Relaxed structures from a DFT study of these cases:
- a Ga dangling bond (backed by three N) with added OH near the interface of SiO2 on the polar faces of GaN
- a Ga dangling bond (backed by three N) near the interface of SiO2 on the polar faces of GaN

They can include metastable forms and reference structures, such as a clean host or a free molecule. Learned potentials proposed many of the starting structures, and made any amorphous part.

A periodic cell (Ga79H6N75O74Si33, charge +1, net moment 1 μB), relaxed in r2SCAN:
267
Lattice="11.4786 0 0 -0.4415 11.4701 0 0.483 -0.349 25.1699" pbc="T T T"
N 2.287 8.87 0.437
N 8.45 7.225 0.505
N 4.58 11.134 0.593
N 9.367 4.206 0.702
N 6.236 4.907 0.744
N 3.208 5.758 0.718
N 0.104 6.503 0.717
N 5.4 8.033 0.683
N 1.878 0.486 0.844
N 0.997 3.495 0.847
N 10.698 9.586 0.824
N 7.71 10.37 0.831
N 10.301 1.21 0.903
N 7.182 1.948 0.889
N 4.095 2.749 0.962
Ga 10.241 7.759 1.247
Ga 4.06 9.37 1.208
Ga 3.709 0.908 1.336
Ga 8.001 5.457 1.261
Ga 1.865 7.085 1.262
Ga 7.186 8.567 1.316
Ga 1.016 10.115 1.313
Ga 6.746 0.133 1.365
Ga 8.962 2.454 1.426
Ga 2.749 4.022 1.435
Ga 11.108 4.764 1.358
Ga 4.983 6.226 1.367
Ga 0.551 1.729 1.489
Ga 5.866 3.21 1.516
Ga 9.44 10.911 1.482
N 10.236 7.801 3.244
N 4.074 9.341 3.217
N 6.736 0.145 3.332
N 3.667 0.918 3.323
N 11.131 4.751 3.321
N 8.042 5.523 3.257
N 4.967 6.281 3.314
N 1.88 7.071 3.251
N 7.173 8.56 3.275
N 1.007 10.095 3.281
N 0.569 1.706 3.413
N 8.934 2.464 3.382
N 5.853 3.218 3.433
N 2.752 4.006 3.372
N 9.401 10.869 3.411
Ga 1.9 0.406 3.946
Ga 3.198 5.799 3.947
Ga 0.104 6.549 3.899
Ga 8.491 7.288 3.929
Ga 5.396 8.074 3.912
Ga 2.333 8.837 3.924
Ga 10.726 9.566 3.936
Ga 4.529 11.104 3.945
Ga 10.273 1.198 4.003
Ga 7.173 1.924 3.994
Ga 4.07 2.706 3.991
Ga 0.984 3.501 3.989
Ga 9.359 4.266 3.952
Ga 6.298 5.023 3.97
Ga 7.617 10.341 3.953
N 1.885 0.41 5.904
N 7.156 1.94 5.936
N 4.065 2.721 5.949
N 0.984 3.49 5.927
N 9.356 4.272 5.911
N 6.285 5.029 5.926
N 3.207 5.794 5.906
N 0.109 6.549 5.887
N 8.489 7.305 5.904
N 5.406 8.073 5.896
N 2.334 8.843 5.899
N 10.73 9.583 5.901
N 7.613 10.35 5.915
N 4.529 11.113 5.918
N 10.271 1.192 5.953
Ga 3.64 0.92 6.541
Ga 0.58 1.695 6.541
Ga 8.921 2.476 6.516
Ga 5.846 3.241 6.546
Ga 2.739 4.018 6.545
Ga 11.133 4.756 6.521
Ga 1.881 7.059 6.52
Ga 10.254 7.816 6.529
Ga 1.007 10.112 6.542
Ga 9.39 10.854 6.514
Ga 6.737 0.156 6.556
Ga 8.035 5.533 6.573
Ga 4.965 6.296 6.568
Ga 7.166 8.577 6.551
Ga 4.096 9.337 6.561
N 8.903 2.477 8.447
N 6.747 0.166 8.523
N 3.638 0.93 8.5
N 0.594 1.687 8.501
N 5.84 3.255 8.503
N 2.715 4.034 8.496
N 11.131 4.735 8.477
N 8.016 5.533 8.547
N 1.887 7.06 8.482
N 10.243 7.832 8.515
N 7.167 8.589 8.528
N 1.016 10.129 8.524
N 9.404 10.853 8.47
N 4.966 6.293 8.55
N 4.106 9.34 8.551
Ga 10.254 1.211 8.995
Ga 0.111 6.524 9.022
Ga 7.157 1.972 9.13
Ga 4.049 2.752 9.056
Ga 9.356 4.235 9.106
Ga 2.315 8.835 9.12
Ga 10.739 9.623 9.126
Ga 4.534 11.16 9.123
Ga 1.904 0.432 9.206
Ga 0.977 3.468 9.162
Ga 6.254 5.006 9.236
Ga 3.201 5.782 9.182
Ga 8.464 7.308 9.157
Ga 5.435 8.053 9.202
Ga 7.652 10.372 9.155
N 10.225 1.23 10.875
N 4.003 2.791 10.947
N 9.339 4.218 11.033
N 0.099 6.527 10.951
N 7.127 1.981 11.089
N 2.338 8.834 11.098
N 7.725 10.395 11.11
N 4.525 11.173 11.117
N 0.919 3.423 11.174
N 3.188 5.8 11.156
N 8.472 7.311 11.172
N 5.458 8.078 11.231
N 10.798 9.603 11.174
N 1.938 0.438 11.26
N 6.219 4.994 11.267
Ga 10.275 7.803 11.419
Ga 4.108 9.371 11.483
Ga 11.083 4.753 11.619
Ga 1.835 7.049 11.616
Ga 9.511 10.972 11.648
Ga 6.786 0.189 11.711
Ga 3.746 1.082 11.742
Ga 0.436 1.585 11.691
Ga 8.918 2.44 11.677
Ga 5.728 3.148 11.732
Ga 2.709 3.983 11.842
Ga 8.038 5.469 11.757
Ga 7.233 8.662 11.895
Ga 1.088 10.11 11.925
Ga 4.917 6.296 11.966
O 11.021 0.334 13.144
O 4.898 2.047 13.197
O 9.057 2.036 13.446
O 11.028 5.294 13.383
O 1.165 7.098 13.386
O 6.693 -0.09 13.465
O 8.358 5.24 13.505
H 0.533 6.293 13.564
O 7.367 8.965 13.684
O 1.554 9.876 13.656
O 4.815 6.416 13.793
H 1.784 7.301 14.126
Si 9.909 0.926 14.249
Si 9.713 5.32 14.342
Si 7.112 10.401 14.405
O 8.572 11.112 14.696
Si 4.947 2.433 14.801
O 6.092 3.604 14.893
O 3.049 8.013 14.873
O 3.676 10.559 14.949
Si 2.425 9.541 14.954
Si 3.952 6.654 15.132
O 3.457 2.946 15.204
O 2.795 5.486 15.249
O 9.75 6.701 15.221
O 9.878 4.089 15.342
O 10.692 1.588 15.497
O 5.362 1.218 15.77
O 0.92 3.561 15.763
O 6.193 10.317 15.751
Si 2.469 4.027 15.903
O 7.47 5.748 16.007
Si 4.789 11.087 16.012
Si 10.879 3.088 16.098
Si 6.829 4.243 16.203
O 1.579 9.605 16.306
Si 8.64 6.851 16.399
O 4.79 6.785 16.535
O 8.304 8.436 16.611
O 7.858 3.168 16.828
O 10.545 9.858 16.859
O 5.637 4.443 17.286
O 2.738 4.123 17.464
Si 0.535 9.597 17.523
Si 9.071 9.586 17.49
O 4.232 10.772 17.491
O 10.363 3.111 17.645
O 8.144 10.901 17.709
O 9.197 6.377 17.845
Si 5.312 5.928 17.856
Si 8.8 3.089 18.16
O 0.583 8.165 18.299
O 0.952 10.803 18.533
O 6.667 6.418 18.641
Si 2.799 4.851 18.892
O 4.112 5.814 18.925
Si 4.867 -0.231 19.036
Si 8.008 0.205 19.038
O 8.52 1.729 18.962
Si 8.191 5.93 19.047
O 9.428 9.119 19.006
O 8.373 4.318 19.138
O 1.496 5.777 19.129
O 6.419 0.157 19.16
O 4.009 1.125 19.286
Si 1.022 7.258 19.581
O 2.919 3.626 19.911
O 3.996 10.002 20.008
Si 1.199 -0.154 20.068
O 1.669 1.375 20.311
Si 3.145 2.079 20.286
O 2.287 7.981 20.273
O 8.633 6.608 20.435
Si 9.47 10.038 20.356
O 8.134 10.937 20.369
O 10.684 11.101 20.438
O 11.265 7.047 20.627
Si 2.853 9.335 20.956
O 1.644 10.404 21.059
Si 9.816 7.313 21.292
O 9.587 8.905 21.482
O 3.977 2.211 21.66
O 5.341 0.044 22.32
O 3.242 8.929 22.486
Si 4.837 1.485 22.802
O 9.67 6.723 22.82
O 5.74 8.964 23.396
O 4.909 4.466 23.513
O 11.069 4.581 23.546
O 1.102 7.662 23.511
O 6.053 2.241 23.572
O 9.759 2.235 23.623
O 8.359 4.428 23.634
O 2.32 5.057 23.557
O 6.974 6.57 23.649
O 1.113 1.207 23.727
O 7.783 -0.241 23.794
O 4.278 6.914 23.797
O 8.339 8.64 23.803
Si 2.272 8.713 23.786
Ga 5.597 10.703 23.762
O 9.911 10.664 23.817
O 3.694 1.047 23.941
Ga 0.752 5.908 23.922
Si 8.532 7.053 23.927
O 1.631 10.214 23.872
Si 9.785 3.776 24.045
Ga 6.6 4.013 23.959
Ga 10.848 0.906 24.094
Si 3.77 5.391 24.088
Si 5.735 7.565 24.079
Si 8.444 10.174 24.226
Si 2.304 0.295 24.251
H 7.635 1.571 25.032
H 1.49 3.098 24.993
H 11.127 9.357 24.976
H 4.653 2.431 25.116

A periodic cell (Ga79H6N75O74Si33, charge +1, net moment 1 μB), relaxed in r2SCAN:
267
Lattice="11.4786 0 0 -0.4415 11.4701 0 0.483 -0.349 25.1699" pbc="T T T"
N 2.294 8.858 0.434
N 8.45 7.211 0.513
N 4.58 11.125 0.598
N 9.372 4.191 0.701
N 6.24 4.891 0.744
N 3.212 5.744 0.715
N 0.109 6.49 0.715
N 5.402 8.021 0.684
N 1.879 0.473 0.84
N 0.999 3.478 0.847
N 10.7 9.572 0.823
N 7.709 10.364 0.841
N 10.303 1.196 0.904
N 7.186 1.934 0.894
N 4.099 2.732 0.964
Ga 4.062 9.357 1.21
Ga 3.707 0.892 1.346
Ga 8.005 5.44 1.264
Ga 1.87 7.072 1.261
Ga 10.244 7.744 1.25
Ga 7.188 8.557 1.321
Ga 1.02 10.1 1.31
Ga 6.745 0.122 1.378
Ga 8.966 2.439 1.432
Ga 2.752 4.005 1.432
Ga 11.113 4.748 1.358
Ga 4.987 6.212 1.367
Ga 0.553 1.712 1.494
Ga 5.869 3.195 1.519
Ga 9.443 10.897 1.488
N 10.24 7.779 3.244
N 4.079 9.322 3.218
N 6.739 0.124 3.342
N 3.666 0.894 3.33
N 11.136 4.727 3.321
N 8.048 5.499 3.257
N 4.973 6.26 3.312
N 1.886 7.05 3.251
N 7.178 8.54 3.277
N 1.01 10.074 3.278
N 0.571 1.681 3.418
N 8.94 2.44 3.388
N 5.856 3.194 3.437
N 2.754 3.982 3.37
N 9.406 10.848 3.415
Ga 3.203 5.774 3.943
Ga 0.108 6.526 3.9
Ga 8.495 7.264 3.928
Ga 5.401 8.054 3.913
Ga 2.336 8.819 3.925
Ga 10.73 9.543 3.938
Ga 1.9 0.38 3.958
Ga 10.277 1.172 4.018
Ga 7.179 1.903 4.002
Ga 4.071 2.682 3.995
Ga 0.988 3.476 3.991
Ga 9.363 4.242 3.957
Ga 6.304 5 3.972
Ga 7.624 10.319 3.962
Ga 4.532 11.083 3.951
N 1.883 0.377 5.919
N 7.163 1.911 5.944
N 0.987 3.456 5.93
N 9.36 4.24 5.913
N 6.293 4.999 5.925
N 3.216 5.759 5.899
N 0.116 6.517 5.885
N 8.493 7.273 5.898
N 5.413 8.047 5.894
N 2.338 8.823 5.9
N 10.736 9.553 5.899
N 7.625 10.32 5.924
N 4.534 11.086 5.924
N 10.277 1.158 5.971
N 4.065 2.688 5.953
Ga 3.64 0.887 6.548
Ga 8.929 2.445 6.529
Ga 5.848 3.212 6.545
Ga 2.739 3.987 6.547
Ga 11.135 4.722 6.522
Ga 1.894 7.032 6.503
Ga 10.256 7.787 6.527
Ga 9.403 10.815 6.539
Ga 6.745 0.124 6.559
Ga 0.584 1.666 6.561
Ga 8.043 5.505 6.58
Ga 4.974 6.268 6.558
Ga 7.177 8.544 6.558
Ga 4.103 9.308 6.561
Ga 1.001 10.078 6.563
N 6.755 0.127 8.524
N 3.631 0.887 8.511
N 0.6 1.656 8.531
N 8.914 2.438 8.462
N 5.834 3.217 8.5
N 2.708 3.995 8.502
N 11.13 4.696 8.476
N 4.98 6.261 8.534
N 1.918 7.03 8.454
N 10.247 7.788 8.492
N 7.184 8.549 8.53
N 9.426 10.798 8.498
N 8.023 5.499 8.551
N 4.118 9.307 8.551
N 1.001 10.084 8.555
Ga 10.26 1.16 9.016
Ga 0.13 6.501 8.976
Ga 7.157 1.938 9.12
Ga 4.043 2.712 9.055
Ga 9.356 4.205 9.117
Ga 2.327 8.801 9.112
Ga 4.54 11.125 9.119
Ga 1.897 0.385 9.226
Ga 0.967 3.445 9.186
Ga 6.258 4.972 9.226
Ga 3.22 5.744 9.156
Ga 8.492 7.275 9.189
Ga 5.454 8.016 9.194
Ga 10.734 9.531 9.202
Ga 7.663 10.33 9.161
N 10.23 1.164 10.897
N 3.983 2.74 10.947
N 0.187 6.495 10.858
N 7.12 1.948 11.07
N 9.332 4.19 11.059
N 3.237 5.741 11.127
N 2.359 8.798 11.095
N 7.73 10.356 11.115
N 4.528 11.139 11.116
N 0.887 3.41 11.248
N 6.201 4.948 11.245
N 8.481 7.262 11.172
N 5.478 8.04 11.225
N 1.926 0.384 11.317
N 10.786 9.464 11.273
Ga 1.888 6.983 11.544
Ga 4.131 9.331 11.467
Ga 11.07 4.809 11.608
Ga 6.797 0.157 11.693
Ga 3.746 1.036 11.743
Ga 0.42 1.549 11.734
Ga 8.913 2.398 11.656
Ga 5.721 3.114 11.715
Ga 10.309 7.575 11.67
Ga 9.525 10.891 11.677
Ga 2.716 3.953 11.841
Ga 8.001 5.437 11.761
Ga 7.258 8.618 11.896
Ga 1.079 10.034 11.935
Ga 4.938 6.267 11.965
O 10.535 6.011 13.024
O 10.986 0.313 13.192
O 4.902 2.076 13.206
O 6.668 -0.087 13.448
O 8.976 2.003 13.426
O 1.46 7.006 13.398
O 8.101 5.317 13.562
H 1.422 7.958 13.702
O 7.367 8.977 13.688
O 1.51 9.569 13.692
O 4.815 6.453 13.794
H 1.826 6.403 14.097
Si 9.528 5.577 14.239
Si 9.851 0.938 14.254
Si 7.073 10.408 14.404
Si 4.948 2.498 14.794
O 8.516 11.139 14.753
O 6.051 3.696 14.896
O 3.53 10.759 14.942
O 10.077 4.254 14.963
Si 2.444 9.564 15.027
O 3.274 8.171 15.053
O 3.473 3.045 15.2
O 2.761 5.609 15.207
Si 4.014 6.733 15.16
O 9.603 6.838 15.256
O 10.636 1.703 15.447
O 0.955 3.624 15.66
O 6.088 10.321 15.707
O 5.374 1.294 15.775
Si 10.879 3.237 15.925
Si 2.473 4.122 15.871
Si 4.733 11.167 15.985
O 7.395 5.829 16.07
Si 6.801 4.303 16.204
O 1.539 9.652 16.335
Si 8.535 6.95 16.458
O 4.815 6.714 16.579
O 7.923 3.261 16.704
O 8.184 8.524 16.674
O 10.496 9.876 16.846
O 2.707 4.255 17.432
O 5.674 4.408 17.371
O 10.366 3.352 17.47
Si 0.477 9.627 17.537
Si 9.021 9.658 17.5
O 4.216 10.833 17.476
O 8.102 10.975 17.683
Si 5.315 5.897 17.922
O 9.159 6.48 17.875
Si 8.839 3.188 18.055
O 0.538 8.188 18.295
O 0.868 10.829 18.559
O 6.646 6.432 18.712
O 8.596 1.811 18.841
Si 2.765 4.896 18.905
Si 4.869 -0.167 19.02
Si 8.005 0.316 19
O 4.105 5.816 18.98
O 9.4 9.215 19.018
O 6.412 0.294 19.128
O 8.384 4.36 19.084
Si 8.184 5.97 19.075
O 1.471 5.824 19.171
O 3.968 1.157 19.272
Si 1.005 7.318 19.591
O 2.868 3.636 19.88
O 4.029 10.053 19.995
Si 1.177 -0.127 20.102
O 2.292 8.051 20.227
O 1.636 1.407 20.326
Si 3.115 2.101 20.287
O 8.128 11.066 20.344
Si 9.427 10.11 20.381
O 8.641 6.611 20.47
O 10.679 11.118 20.532
O 11.256 7.153 20.654
Si 2.88 9.381 20.941
O 1.679 10.457 21.059
Si 9.797 7.368 21.316
O 9.481 8.949 21.487
O 3.971 2.228 21.648
O 5.331 0.048 22.321
O 3.253 8.932 22.462
Si 4.826 1.493 22.795
O 9.682 6.759 22.837
O 5.728 8.963 23.402
O 4.917 4.472 23.504
O 11.065 4.583 23.54
O 1.125 7.648 23.499
O 6.048 2.242 23.564
O 9.763 2.228 23.618
O 8.365 4.428 23.633
O 2.324 5.043 23.554
O 6.972 6.563 23.648
O 1.107 1.187 23.721
O 7.779 -0.247 23.795
O 4.272 6.913 23.798
O 8.315 8.632 23.83
Si 2.292 8.702 23.773
Ga 5.59 10.706 23.765
O 9.903 10.651 23.821
O 3.683 1.058 23.932
Ga 0.759 5.9 23.922
Si 8.528 7.046 23.941
O 1.649 10.203 23.866
Si 9.789 3.769 24.044
Ga 6.603 4.01 23.96
Ga 10.844 0.893 24.096
Si 3.772 5.385 24.086
Si 5.733 7.562 24.08
Si 2.305 0.285 24.247
Si 8.436 10.168 24.238
H 7.641 1.555 25.037
H 1.492 3.077 24.993
H 11.126 9.342 24.976
H 4.659 2.407 25.119

A periodic cell (Ga79H6N75O74Si33, charge +2), relaxed in r2SCAN:
267
Lattice="11.4786 0 0 -0.4415 11.4701 0 0.483 -0.349 25.1699" pbc="T T T"
N 2.297 8.855 0.437
N 8.453 7.209 0.514
N 4.583 11.124 0.599
N 9.376 4.191 0.708
N 3.215 5.743 0.723
N 0.112 6.489 0.721
N 5.405 8.02 0.687
N 1.883 0.471 0.846
N 6.242 4.89 0.751
N 10.704 9.57 0.825
N 7.713 10.361 0.844
N 10.308 1.195 0.908
N 7.189 1.934 0.898
N 1.004 3.477 0.855
N 4.102 2.732 0.972
Ga 10.246 7.742 1.245
Ga 4.066 9.357 1.204
Ga 3.712 0.891 1.341
Ga 8.008 5.44 1.26
Ga 1.874 7.072 1.259
Ga 7.191 8.555 1.315
Ga 1.024 10.098 1.305
Ga 6.749 0.12 1.371
Ga 8.97 2.437 1.428
Ga 2.756 4.006 1.436
Ga 11.117 4.747 1.358
Ga 4.991 6.212 1.366
Ga 0.557 1.711 1.493
Ga 5.873 3.194 1.52
Ga 9.447 10.895 1.484
N 10.244 7.779 3.247
N 4.083 9.321 3.22
N 6.744 0.123 3.343
N 3.671 0.895 3.336
N 11.141 4.727 3.329
N 8.052 5.499 3.26
N 4.976 6.26 3.319
N 1.89 7.05 3.258
N 7.182 8.539 3.278
N 1.014 10.073 3.281
N 0.576 1.682 3.425
N 8.945 2.439 3.391
N 5.86 3.193 3.444
N 2.759 3.982 3.381
N 9.411 10.847 3.417
Ga 1.904 0.378 3.95
Ga 3.207 5.775 3.942
Ga 0.112 6.527 3.893
Ga 8.499 7.264 3.924
Ga 5.407 8.055 3.906
Ga 2.341 8.82 3.919
Ga 10.735 9.543 3.933
Ga 4.538 11.081 3.944
Ga 10.28 1.17 4.01
Ga 7.184 1.9 3.996
Ga 4.076 2.681 3.993
Ga 0.992 3.476 3.991
Ga 9.366 4.242 3.95
Ga 6.309 5.001 3.966
Ga 7.629 10.318 3.955
N 1.889 0.375 5.921
N 7.171 1.909 5.945
N 0.993 3.457 5.945
N 9.363 4.239 5.916
N 6.299 5 5.927
N 3.22 5.759 5.914
N 0.12 6.52 5.89
N 8.499 7.274 5.901
N 5.42 8.048 5.896
N 2.343 8.824 5.904
N 10.741 9.553 5.902
N 7.631 10.32 5.925
N 4.541 11.085 5.925
N 10.282 1.156 5.973
N 4.071 2.688 5.968
Ga 3.646 0.879 6.536
Ga 0.586 1.658 6.546
Ga 8.936 2.444 6.523
Ga 5.861 3.212 6.531
Ga 2.747 3.988 6.54
Ga 11.134 4.729 6.507
Ga 4.985 6.271 6.546
Ga 1.895 7.038 6.494
Ga 10.259 7.79 6.523
Ga 9.407 10.813 6.533
Ga 6.752 0.122 6.552
Ga 8.049 5.507 6.574
Ga 7.183 8.545 6.552
Ga 4.109 9.307 6.555
Ga 1.005 10.078 6.558
N 6.763 0.127 8.525
N 3.638 0.878 8.511
N 0.604 1.649 8.534
N 8.925 2.437 8.463
N 5.85 3.218 8.496
N 2.717 3.996 8.541
N 11.127 4.703 8.478
N 4.991 6.266 8.537
N 1.917 7.04 8.458
N 10.253 7.79 8.496
N 7.191 8.55 8.531
N 9.432 10.797 8.5
N 8.027 5.501 8.555
N 4.125 9.305 8.555
N 1.006 10.089 8.562
Ga 10.261 1.153 9.015
Ga 4.077 2.687 9.011
Ga 0.13 6.508 8.98
Ga 7.171 1.933 9.113
Ga 0.94 3.437 9.113
Ga 9.352 4.204 9.114
Ga 3.231 5.782 9.113
Ga 2.333 8.812 9.112
Ga 4.553 11.118 9.116
Ga 1.906 0.384 9.23
Ga 6.267 4.973 9.22
Ga 8.497 7.279 9.188
Ga 5.465 8.023 9.193
Ga 10.738 9.533 9.201
Ga 7.67 10.329 9.157
N 10.247 1.168 10.9
N 4.011 2.718 10.933
N 0.194 6.49 10.864
N 7.129 1.947 11.067
N 9.344 4.186 11.058
N 3.237 5.746 11.149
N 2.369 8.797 11.1
N 7.738 10.355 11.116
N 4.541 11.136 11.118
N 6.204 4.944 11.245
N 8.485 7.265 11.174
N 5.48 8.034 11.229
N 1.944 0.39 11.332
N 0.9 3.411 11.326
N 10.794 9.466 11.277
Ga 2.703 3.959 11.398
Ga 4.14 9.33 11.476
Ga 11.059 4.822 11.627
Ga 1.879 7.002 11.563
Ga 6.812 0.154 11.693
Ga 8.923 2.396 11.658
Ga 5.755 3.113 11.727
Ga 10.31 7.581 11.678
Ga 9.529 10.89 11.68
Ga 3.767 1.014 11.768
Ga 0.423 1.519 11.772
Ga 8.01 5.44 11.757
Ga 7.264 8.622 11.904
Ga 1.084 10.034 11.943
Ga 4.971 6.272 11.983
O 10.523 6.019 13.03
O 11.001 0.323 13.198
O 4.875 2.094 13.191
O 8.985 2.006 13.424
O 1.442 7.019 13.408
O 6.67 -0.046 13.451
O 8.09 5.319 13.554
H 1.398 7.979 13.701
O 7.32 8.994 13.692
O 1.496 9.569 13.695
O 4.796 6.405 13.799
H 1.809 6.43 14.125
Si 9.511 5.582 14.247
Si 9.853 0.942 14.262
Si 7.056 10.432 14.409
O 8.518 11.136 14.736
Si 4.918 2.524 14.786
O 6.039 3.701 14.884
O 3.512 10.775 14.93
O 10.06 4.252 14.956
O 3.299 8.188 15.013
Si 2.442 9.567 15.026
O 3.43 3.108 15.101
O 2.72 5.639 15.205
Si 4.002 6.737 15.163
O 9.589 6.845 15.255
O 10.634 1.708 15.451
O 0.933 3.645 15.657
O 6.073 10.369 15.71
O 5.306 1.324 15.779
Si 10.859 3.246 15.932
Si 2.447 4.146 15.87
Si 4.702 11.189 15.991
O 7.384 5.831 16.056
Si 6.791 4.306 16.198
O 1.543 9.624 16.335
Si 8.521 6.955 16.461
O 4.795 6.714 16.579
O 7.911 3.26 16.695
O 8.172 8.528 16.669
O 10.497 9.863 16.836
O 2.724 4.24 17.421
O 5.659 4.41 17.358
O 10.347 3.359 17.472
Si 0.474 9.614 17.538
Si 9.022 9.655 17.496
O 4.182 10.84 17.472
O 8.113 10.98 17.672
Si 5.303 5.895 17.924
O 9.145 6.477 17.872
Si 8.817 3.187 18.056
O 0.532 8.176 18.293
O 0.866 10.821 18.553
O 6.634 6.434 18.704
O 8.575 1.809 18.836
Si 2.758 4.882 18.903
Si 4.858 -0.178 19.022
Si 8 0.306 18.992
O 4.095 5.806 18.98
O 9.397 9.208 19.012
O 6.406 0.268 19.105
O 8.36 4.359 19.08
O 1.46 5.809 19.15
Si 8.171 5.97 19.075
O 3.971 1.152 19.284
Si 0.999 7.301 19.586
O 2.856 3.622 19.873
O 4.018 10.039 19.989
Si 1.171 -0.14 20.099
O 2.289 8.027 20.224
O 1.636 1.391 20.332
Si 3.111 2.092 20.295
O 8.121 11.057 20.336
Si 9.421 10.104 20.377
O 8.63 6.609 20.469
O 10.671 11.115 20.522
O 11.25 7.136 20.648
Si 2.871 9.361 20.935
O 1.665 10.431 21.053
Si 9.793 7.362 21.312
O 9.48 8.943 21.483
O 3.963 2.232 21.658
O 5.331 0.053 22.317
O 3.25 8.921 22.458
Si 4.827 1.496 22.797
O 9.681 6.753 22.834
O 5.726 8.963 23.405
O 4.919 4.47 23.511
O 11.069 4.579 23.547
O 1.122 7.648 23.506
O 6.05 2.241 23.57
O 9.76 2.225 23.629
O 8.368 4.432 23.645
O 2.325 5.039 23.563
O 6.971 6.56 23.65
O 1.112 1.188 23.729
O 7.782 -0.249 23.801
O 4.272 6.912 23.804
O 8.316 8.628 23.832
Si 2.293 8.699 23.77
O 9.908 10.648 23.826
Ga 5.593 10.707 23.755
O 3.69 1.055 23.941
Ga 0.76 5.898 23.921
Si 8.529 7.041 23.938
O 1.656 10.202 23.87
Si 9.792 3.767 24.048
Ga 6.606 4.009 23.96
Ga 10.847 0.891 24.095
Si 3.774 5.383 24.089
Si 5.734 7.56 24.08
Si 8.439 10.165 24.238
Si 2.31 0.284 24.25
H 7.643 1.557 25.041
H 1.498 3.078 25
H 11.13 9.34 24.977
H 4.663 2.41 25.126
